Relaxed structures: Fd-3m MgAl2O4(111) on P63/mmc WSe2(0001)

2 cells of MgAl2O4(111) on 6 of WSe2(0001), with [1-10] along [1-100]; the film is strained by +0.2% and +0.2% in the plane and +0.0% along its normal. The learned potential PET-MAD placed the film on the substrate, for up to three pairs of terminations. DFT then relaxed up to 6 Å on each side of the interface, with the rest of the substrate held and the rest of the film rigid, and the same atoms of each slab alone.

The interface (32 Al, 16 Mg, 64 O, 48 Se and 24 W atoms), relaxed in r2SCAN+rVV10:
184
Lattice="0 5.7146 0 -9.8979 0 0 0 0 57.6" pbc="T T F"
Se -8.242 0.946 7.071
Se -4.942 0.946 7.071
Se -1.643 0.946 7.071
Se -9.892 3.803 7.071
Se -6.592 3.803 7.071
Se -3.293 3.803 7.071
W -9.894 1.898 8.734
W -6.595 1.898 8.734
W -3.296 1.898 8.734
W -8.245 4.755 8.734
W -4.945 4.755 8.734
W -1.646 4.755 8.734
Se -8.245 0.945 10.395
Se -4.945 0.945 10.395
Se -1.646 0.945 10.395
Se -9.894 3.803 10.395
Se -6.595 3.803 10.395
Se -3.296 3.803 10.395
Se -6.599 1.905 13.711
Se -3.299 1.905 13.711
Se 0 1.905 13.711
Se -8.248 4.762 13.711
Se -4.949 4.762 13.711
Se -1.65 4.762 13.711
W -8.248 0.952 15.377
W -4.949 0.952 15.377
W -1.65 0.952 15.377
W -6.599 3.81 15.377
W -3.299 3.81 15.377
W 0 3.81 15.377
Se -6.599 1.905 17.043
Se -3.299 1.905 17.043
Se 0 1.905 17.043
Se -8.248 4.762 17.043
Se -4.949 4.762 17.043
Se -1.65 4.762 17.043
Se -8.248 0.952 20.252
Se -4.949 0.952 20.252
Se -1.65 0.952 20.252
Se -6.599 3.81 20.252
Se -3.299 3.81 20.252
Se 0 3.81 20.252
W -6.599 1.905 21.919
W -3.299 1.905 21.919
W 0 1.905 21.919
W -8.248 4.762 21.919
W -4.949 4.762 21.919
W -1.65 4.762 21.919
Se -8.248 0.952 23.585
Se -4.949 0.952 23.585
Se -1.65 0.952 23.585
Se -6.599 3.81 23.585
Se -3.299 3.81 23.585
Se 0 3.81 23.585
Se -3.325 5.706 26.833
Se -8.229 2.856 26.858
Se -4.98 2.855 26.894
Se -1.649 2.853 26.889
Se -9.873 5.708 26.878
Se -6.605 5.71 26.884
W -9.837 1.906 28.527
W -3.333 1.853 28.517
W -4.952 4.789 28.55
W -1.682 4.812 28.513
W -6.637 1.883 28.561
W -8.221 4.73 28.558
Se -1.655 2.86 30.082
Se -4.965 2.853 30.168
Se -9.887 5.71 30.171
Se -3.316 5.714 30.244
Se -8.239 2.849 30.27
Se -6.602 5.702 30.282
Al -1.691 2.851 32.496
Mg -5.04 2.848 32.904
Mg -9.87 5.708 32.958
O -0.955 1.542 33.293
O -3.194 2.849 33.297
O -0.956 4.16 33.294
O -5.844 1.316 33.428
O -5.844 4.38 33.427
O -8.146 5.706 33.445
O -8.324 2.849 33.476
O -3.299 5.706 33.517
Al -7.421 1.406 34.358
Al -7.422 4.292 34.358
Al -5.026 5.706 34.36
Al -2.564 1.354 34.533
Al -9.822 2.849 34.538
Al -2.564 4.345 34.534
O -1.684 2.849 35.353
O -6.618 5.705 35.434
O -4.048 1.278 35.604
O -9.045 1.574 35.59
O -6.844 2.848 35.566
O -9.045 4.124 35.589
O -4.048 4.42 35.605
O -1.817 5.707 35.583
Mg -5.033 2.849 36.219
Mg -9.886 5.706 36.258
Al -8.26 2.849 36.798
Al -3.364 5.707 36.833
Mg -1.683 2.849 37.364
Mg -6.637 5.706 37.359
O -2.603 1.266 38.035
O -7.55 1.575 38.035
O -9.755 2.85 38.034
O -7.552 4.123 38.035
O -2.601 4.432 38.035
O -4.806 5.707 38.034
O -4.986 2.849 38.159
O -0.037 5.707 38.159
Al -9.111 1.421 39.135
Al -4.161 1.421 39.136
Al -6.636 2.848 39.136
Al -9.11 4.278 39.136
Al -4.162 4.278 39.135
Al -1.687 5.706 39.136
O -8.285 2.849 40.113
O -3.336 5.706 40.113
O -0.772 1.267 40.236
O -5.719 1.574 40.238
O -3.518 2.849 40.236
O -5.721 4.124 40.236
O -0.77 4.432 40.238
O -8.466 5.706 40.236
Mg -1.687 2.849 40.878
Mg -6.636 5.707 40.878
Al -4.986 2.85 41.462
Al -0.037 5.707 41.462
Mg -8.285 2.849 42.047
Mg -3.336 5.707 42.047
O -9.201 1.266 42.688
O -4.251 1.575 42.688
O -6.455 2.85 42.688
O -4.253 4.123 42.688
O -9.2 4.432 42.688
O -1.506 5.707 42.688
O -1.687 2.849 42.813
O -6.636 5.707 42.813
Al -5.812 1.421 43.788
Al -0.861 1.421 43.789
Al -3.336 2.848 43.79
Al -5.81 4.278 43.789
Al -0.863 4.278 43.788
Al -8.286 5.706 43.79
O -4.986 2.849 44.766
O -0.037 5.706 44.766
O -7.371 1.267 44.889
O -2.42 1.574 44.891
O -0.218 2.849 44.889
O -2.422 4.124 44.889
O -7.369 4.432 44.891
O -5.167 5.706 44.889
Mg -8.284 2.849 45.566
Mg -3.339 5.706 45.613
Al -1.665 2.85 46.108
Al -6.649 5.707 46.13
Mg -5.036 2.848 46.686
Mg -9.887 5.708 46.736
O -5.853 1.255 47.306
O -1.002 1.556 47.3
O -1.005 4.147 47.297
O -5.853 4.441 47.306
O -8.065 5.706 47.313
O -3.214 2.852 47.363
O -8.32 2.847 47.461
O -3.339 5.71 47.646
Al -2.447 1.499 48.429
Al -2.445 4.205 48.428
Al -5.119 5.705 48.404
Al -7.516 1.426 48.541
Al -7.515 4.269 48.54
Al -9.886 2.848 48.57
O -9.095 1.494 49.434
O -6.767 2.847 49.395
O -1.703 2.851 49.402
O -9.092 4.201 49.435
O -6.619 5.705 49.408
O -4.067 1.319 49.737
O -4.073 4.387 49.727
O -1.802 5.705 49.721
Mg -5.104 2.852 50.049
Mg -9.824 5.704 50.136
Al -3.321 5.706 50.51

The strained slab of Fd-3m MgAl2O4(111) alone (32 Al, 16 Mg and 64 O atoms), relaxed in r2SCAN+rVV10:
112
Lattice="0 5.7146 0 -9.8979 0 0 0 0 32" pbc="T T F"
Al -1.713 2.85 7.038
Mg -5.129 2.849 7.357
Mg -9.79 5.708 7.386
O -0.963 1.494 7.655
O -3.252 2.849 7.714
O -0.967 4.209 7.65
O -5.846 1.334 8.015
O -8.321 2.849 8.033
O -5.846 4.364 8.015
O -3.336 5.708 8.046
O -8.149 5.706 8.059
Al -7.416 1.407 8.931
Al -7.416 4.29 8.931
Al -5.051 5.707 8.9
Al -2.593 1.331 9.033
Al -2.592 4.371 9.034
Al -9.779 2.848 9.082
O -1.677 2.851 9.761
O -6.605 5.707 10.011
O -6.86 2.849 10.136
O -9.069 4.118 10.149
O -1.807 5.708 10.073
O -4.023 1.288 10.152
O -9.068 1.58 10.151
O -4.023 4.412 10.152
Mg -5.041 2.85 10.746
Mg -9.889 5.706 10.79
Al -8.266 2.85 11.352
Al -3.369 5.708 11.372
Mg -1.685 2.85 11.87
Mg -6.639 5.707 11.918
O -2.604 1.267 12.573
O -7.552 1.575 12.573
O -9.756 2.851 12.572
O -7.553 4.124 12.573
O -2.603 4.433 12.573
O -4.807 5.708 12.572
O -4.987 2.85 12.697
O -0.038 5.708 12.697
Al -9.113 1.422 13.673
Al -4.162 1.421 13.674
Al -6.637 2.849 13.674
Al -9.111 4.279 13.674
Al -4.164 4.279 13.673
Al -1.688 5.707 13.674
O -8.286 2.85 14.65
O -3.337 5.707 14.65
O -0.774 1.268 14.774
O -5.72 1.575 14.776
O -3.519 2.85 14.774
O -5.723 4.125 14.774
O -0.771 4.433 14.776
O -8.468 5.707 14.774
Mg -1.688 2.85 15.416
Mg -6.637 5.707 15.416
Al -4.987 2.851 16
Al -0.038 5.708 16
Mg -8.287 2.85 16.585
Mg -3.338 5.707 16.585
O -9.203 1.267 17.226
O -4.252 1.575 17.227
O -6.457 2.851 17.225
O -4.254 4.124 17.226
O -9.201 4.433 17.227
O -1.508 5.708 17.225
O -1.688 2.85 17.351
O -6.637 5.708 17.351
Al -5.813 1.422 18.326
Al -0.863 1.421 18.327
Al -3.338 2.849 18.328
Al -5.812 4.279 18.327
Al -0.864 4.279 18.326
Al -8.287 5.707 18.328
O -4.987 2.85 19.304
O -0.038 5.707 19.304
O -7.372 1.268 19.427
O -2.421 1.575 19.429
O -0.22 2.85 19.427
O -2.423 4.125 19.427
O -7.37 4.433 19.429
O -5.168 5.707 19.427
Mg -8.286 2.85 20.104
Mg -3.34 5.707 20.151
Al -1.666 2.851 20.646
Al -6.65 5.707 20.668
Mg -5.037 2.849 21.224
Mg -9.888 5.709 21.274
O -5.854 1.256 21.844
O -1.004 1.557 21.838
O -1.006 4.147 21.835
O -5.854 4.442 21.844
O -3.215 2.852 21.901
O -8.066 5.707 21.851
O -8.322 2.848 21.999
O -3.34 5.711 22.184
Al -5.12 5.706 22.942
Al -2.449 1.5 22.966
Al -2.446 4.206 22.965
Al -7.517 1.427 23.079
Al -9.888 2.849 23.108
Al -7.517 4.27 23.078
O -6.769 2.848 23.933
O -1.705 2.852 23.94
O -6.62 5.706 23.946
O -9.096 1.494 23.972
O -9.094 4.202 23.973
O -4.069 1.32 24.276
O -4.074 4.388 24.265
O -1.803 5.706 24.259
Mg -5.106 2.853 24.587
Mg -9.826 5.705 24.674
Al -3.323 5.707 25.048
